Relaxed structures from a DFT study of CCC adsorbed on Ni(111)

They can include metastable forms and reference structures, such as a clean host or a free molecule. Learned potentials proposed many of the starting structures, and made any amorphous part.

A slab (C3Ni64, net moment 38 μB), relaxed in rev-vdW-DF2 with the first 32 atoms held:
67
Lattice="9.8909 0 0 -4.9455 8.5658 0 0 0 20" pbc="T T F"
Ni 0 0 6
Ni 2.473 0 6
Ni 4.946 0 6
Ni 7.418 0 6
Ni -1.236 2.141 6
Ni 1.236 2.141 6
Ni 3.709 2.141 6
Ni 6.182 2.141 6
Ni -2.473 4.283 6
Ni 0 4.283 6
Ni 2.473 4.283 6
Ni 4.946 4.283 6
Ni -3.709 6.424 6
Ni -1.236 6.424 6
Ni 1.236 6.424 6
Ni 3.709 6.424 6
Ni 0 1.428 8.019
Ni 2.473 1.428 8.019
Ni 4.946 1.428 8.019
Ni 7.418 1.428 8.019
Ni -1.236 3.569 8.019
Ni 1.236 3.569 8.019
Ni 3.709 3.569 8.019
Ni 6.182 3.569 8.019
Ni -2.473 5.71 8.019
Ni 0 5.71 8.019
Ni 2.473 5.71 8.019
Ni 4.946 5.71 8.019
Ni -3.709 7.852 8.019
Ni -1.236 7.852 8.019
Ni 1.236 7.852 8.019
Ni 3.709 7.852 8.019
Ni 1.246 0.71 10.019
Ni 3.724 0.705 10.037
Ni 6.181 0.712 10.02
Ni 8.668 0.714 10.014
Ni 0.008 2.856 10.019
Ni 2.488 2.857 10.027
Ni -1.233 4.99 10.027
Ni 1.243 5.002 10.032
Ni 6.184 4.99 10.029
Ni -2.471 7.135 10.027
Ni 0.008 7.137 10.039
Ni 2.476 7.13 10.019
Ni 7.406 2.84 10.055
Ni 4.957 2.85 10.051
Ni 3.715 5.002 10.052
Ni 4.932 7.123 10.056
Ni 0.074 0.005 12.014
Ni 7.544 0.061 11.992
Ni 1.245 2.137 12.019
Ni 3.685 2.147 12.028
Ni -1.186 2.183 12.013
Ni 2.475 4.245 12.027
Ni -2.468 4.283 12.033
Ni -0.002 4.268 12.026
Ni 4.955 4.283 12.031
Ni -3.7 6.41 12.032
Ni -1.266 6.399 12.017
Ni -2.475 8.557 12.026
Ni 1.194 6.364 12.092
Ni -0.056 8.54 12.101
Ni 6.174 2.179 12.171
Ni 3.741 6.389 12.183
C 6.141 0.749 13.302
C 2.464 7.081 13.295
C 1.655 8.1 13.675

A slab (C3Ni64, net moment 38 μB), relaxed in rev-vdW-DF2 with the first 32 atoms held:
67
Lattice="9.8909 0 0 -4.9455 8.5658 0 0 0 20" pbc="T T F"
Ni 0 0 6
Ni 2.473 0 6
Ni 4.946 0 6
Ni 7.418 0 6
Ni -1.236 2.141 6
Ni 1.236 2.141 6
Ni 3.709 2.141 6
Ni 6.182 2.141 6
Ni -2.473 4.283 6
Ni 0 4.283 6
Ni 2.473 4.283 6
Ni 4.946 4.283 6
Ni -3.709 6.424 6
Ni -1.236 6.424 6
Ni 1.236 6.424 6
Ni 3.709 6.424 6
Ni 0 1.428 8.019
Ni 2.473 1.428 8.019
Ni 4.946 1.428 8.019
Ni 7.418 1.428 8.019
Ni -1.236 3.569 8.019
Ni 1.236 3.569 8.019
Ni 3.709 3.569 8.019
Ni 6.182 3.569 8.019
Ni -2.473 5.71 8.019
Ni 0 5.71 8.019
Ni 2.473 5.71 8.019
Ni 4.946 5.71 8.019
Ni -3.709 7.852 8.019
Ni -1.236 7.852 8.019
Ni 1.236 7.852 8.019
Ni 3.709 7.852 8.019
Ni 3.712 0.702 10.02
Ni 6.187 0.706 10.031
Ni 8.661 0.71 10.034
Ni 2.477 2.842 10.021
Ni 0.012 2.856 10.045
Ni 4.947 2.855 10.028
Ni 7.427 2.854 10.031
Ni -1.222 4.994 10.036
Ni 1.239 4.995 10.018
Ni 3.722 5 10.021
Ni 6.193 5 10.02
Ni -2.475 7.14 10.023
Ni 0.009 7.126 10.035
Ni 2.478 7.127 10.045
Ni 1.235 0.731 10.067
Ni 4.93 7.131 10.067
Ni 4.945 -0.001 12.024
Ni 7.419 0.031 12.032
Ni 3.751 2.089 12.01
Ni 6.188 2.138 12.027
Ni 8.628 2.126 12.032
Ni 2.578 4.222 11.986
Ni -2.472 4.284 12.025
Ni 5.012 4.273 12.01
Ni -3.693 6.423 12.029
Ni -1.253 6.434 12.016
Ni -4.937 8.561 12.039
Ni -2.463 8.553 12.029
Ni -0.05 4.286 12.1
Ni 1.209 6.467 12.1
Ni 1.227 2.088 12.188
Ni 3.751 6.46 12.188
C 1.203 3.533 13.315
C 2.488 5.758 13.314
C 1.713 4.721 13.705

A slab (C3Ni64, net moment 37.4 μB), relaxed in rev-vdW-DF2 with the first 32 atoms held:
67
Lattice="9.8909 0 0 -4.9455 8.5658 0 0 0 20" pbc="T T F"
Ni 0 0 6
Ni 2.473 0 6
Ni 4.946 0 6
Ni 7.418 0 6
Ni -1.236 2.141 6
Ni 1.236 2.141 6
Ni 3.709 2.141 6
Ni 6.182 2.141 6
Ni -2.473 4.283 6
Ni 0 4.283 6
Ni 2.473 4.283 6
Ni 4.946 4.283 6
Ni -3.709 6.424 6
Ni -1.236 6.424 6
Ni 1.236 6.424 6
Ni 3.709 6.424 6
Ni 0 1.428 8.019
Ni 2.473 1.428 8.019
Ni 4.946 1.428 8.019
Ni 7.418 1.428 8.019
Ni -1.236 3.569 8.019
Ni 1.236 3.569 8.019
Ni 3.709 3.569 8.019
Ni 6.182 3.569 8.019
Ni -2.473 5.71 8.019
Ni 0 5.71 8.019
Ni 2.473 5.71 8.019
Ni 4.946 5.71 8.019
Ni -3.709 7.852 8.019
Ni -1.236 7.852 8.019
Ni 1.236 7.852 8.019
Ni 3.709 7.852 8.019
Ni 1.225 0.73 9.996
Ni 3.722 0.729 9.998
Ni 6.188 0.713 10.022
Ni 8.654 0.717 10.039
Ni 2.476 2.854 10.03
Ni 4.979 2.852 10.019
Ni 1.228 4.998 10.039
Ni 3.715 4.981 10.021
Ni 6.2 4.979 10.024
Ni -2.483 7.146 10.041
Ni 2.462 7.134 10.029
Ni 4.947 7.104 9.996
Ni 7.468 2.841 10.085
Ni -0.008 2.867 10.062
Ni -1.246 5.031 10.078
Ni -0.036 7.134 10.075
Ni 4.969 0.043 12.018
Ni 2.545 0.17 11.968
Ni 6.238 2.133 12.042
Ni 3.771 2.208 12.003
Ni 7.441 4.233 12.049
Ni 2.473 4.321 12.033
Ni 4.949 4.255 12.025
Ni 1.172 6.44 12.047
Ni 3.642 6.373 12.004
Ni 4.863 8.426 11.961
Ni 2.43 8.545 12.022
Ni 1.28 2.283 12.084
Ni -0.037 4.364 12.05
Ni 6.113 6.314 12.077
Ni -1.109 2.054 12.321
Ni -1.389 6.539 12.325
C 0.427 1.144 13.276
C -2.971 7.478 13.278
C 1.214 0.035 13.495

A slab (C3Ni64, net moment 37.9 μB), relaxed in rev-vdW-DF2 with the first 32 atoms held:
67
Lattice="9.8909 0 0 -4.9455 8.5658 0 0 0 20" pbc="T T F"
Ni 0 0 6
Ni 2.473 0 6
Ni 4.946 0 6
Ni 7.418 0 6
Ni -1.236 2.141 6
Ni 1.236 2.141 6
Ni 3.709 2.141 6
Ni 6.182 2.141 6
Ni -2.473 4.283 6
Ni 0 4.283 6
Ni 2.473 4.283 6
Ni 4.946 4.283 6
Ni -3.709 6.424 6
Ni -1.236 6.424 6
Ni 1.236 6.424 6
Ni 3.709 6.424 6
Ni 0 1.428 8.019
Ni 2.473 1.428 8.019
Ni 4.946 1.428 8.019
Ni 7.418 1.428 8.019
Ni -1.236 3.569 8.019
Ni 1.236 3.569 8.019
Ni 3.709 3.569 8.019
Ni 6.182 3.569 8.019
Ni -2.473 5.71 8.019
Ni 0 5.71 8.019
Ni 2.473 5.71 8.019
Ni 4.946 5.71 8.019
Ni -3.709 7.852 8.019
Ni -1.236 7.852 8.019
Ni 1.236 7.852 8.019
Ni 3.709 7.852 8.019
Ni 1.265 0.725 9.981
Ni 8.631 0.719 9.983
Ni 4.941 2.848 10.03
Ni 7.417 2.851 10.024
Ni -1.231 4.993 10.036
Ni 1.242 4.992 10.035
Ni 6.183 4.991 10.025
Ni 0.004 7.136 10.035
Ni 4.944 7.108 9.983
Ni 3.711 0.706 10.054
Ni 6.194 0.698 10.068
Ni 0.02 2.837 10.061
Ni 2.471 2.853 10.055
Ni 3.708 5.007 10.067
Ni 2.483 7.138 10.06
Ni -2.472 7.157 10.06
Ni 4.941 8.558 11.83
Ni 6.176 2.138 12.03
Ni 3.736 2.15 12.036
Ni 8.615 2.177 12.01
Ni -0.001 4.276 12.035
Ni 4.945 4.272 12.031
Ni 7.418 4.276 12.029
Ni -1.235 6.415 12.034
Ni 1.203 6.398 12.037
Ni 6.202 6.365 12.011
Ni -0.004 8.556 12.049
Ni 2.469 4.274 12.05
Ni 1.251 2.143 12.189
Ni 3.685 6.398 12.192
Ni 2.441 8.547 12.192
Ni -2.452 8.564 12.19
C 1.105 0.628 13.325
C 3.832 7.915 13.327
C 4.941 8.552 13.782
